Relaxed structures: Fm-3m Cu(111) on Fd-3m Si(111)

7 cells of Cu(111) on 3 of Si(111), with [2-31] along [1-21]; the film is strained by −0.4% and −0.4% in the plane and +0.2% along its normal. The learned potential PET-MAD placed the film on the substrate, for up to three pairs of terminations. DFT then relaxed up to 6 Å on each side of the interface, with the rest of the substrate held and the rest of the film rigid, and the same atoms of each slab alone.

The strained slab of Fm-3m Cu(111) alone (Cu42), relaxed in r2SCAN+rVV10:
42
Lattice="0 6.6516 0 -5.7604 -3.3258 0 0 0 24" pbc="T T F"
Cu -5.199 -1.699 6.875
Cu -2.73 -1.224 6.875
Cu -4.376 0.676 6.875
Cu -1.907 1.152 6.875
Cu -3.553 3.052 6.875
Cu -1.084 3.527 6.875
Cu -0.261 5.903 6.875
Cu -4.098 -0.751 8.914
Cu -1.63 -0.275 8.914
Cu -5.744 1.15 8.914
Cu -3.275 1.625 8.914
Cu -0.807 2.1 8.914
Cu -4.921 3.526 8.914
Cu -2.453 4.001 8.914
Cu -3.817 -2.175 10.962
Cu -5.462 -0.275 10.962
Cu -2.994 0.2 10.962
Cu -0.525 0.675 10.962
Cu -4.639 2.101 10.962
Cu -2.171 2.576 10.962
Cu -1.348 4.951 10.962
Cu -5.191 -1.693 13.017
Cu -2.722 -1.218 13.017
Cu -4.368 0.682 13.017
Cu -1.899 1.157 13.017
Cu -3.545 3.058 13.017
Cu -1.076 3.533 13.017
Cu -0.253 5.909 13.017
Cu -4.085 -0.742 15.055
Cu -1.616 -0.267 15.055
Cu -5.73 1.159 15.055
Cu -3.262 1.634 15.055
Cu -0.793 2.109 15.055
Cu -4.907 3.534 15.055
Cu -2.439 4.009 15.055
Cu -3.811 -2.167 17.088
Cu -5.457 -0.267 17.088
Cu -2.988 0.208 17.088
Cu -0.519 0.683 17.088
Cu -4.634 2.109 17.088
Cu -2.165 2.584 17.088
Cu -1.342 4.959 17.088
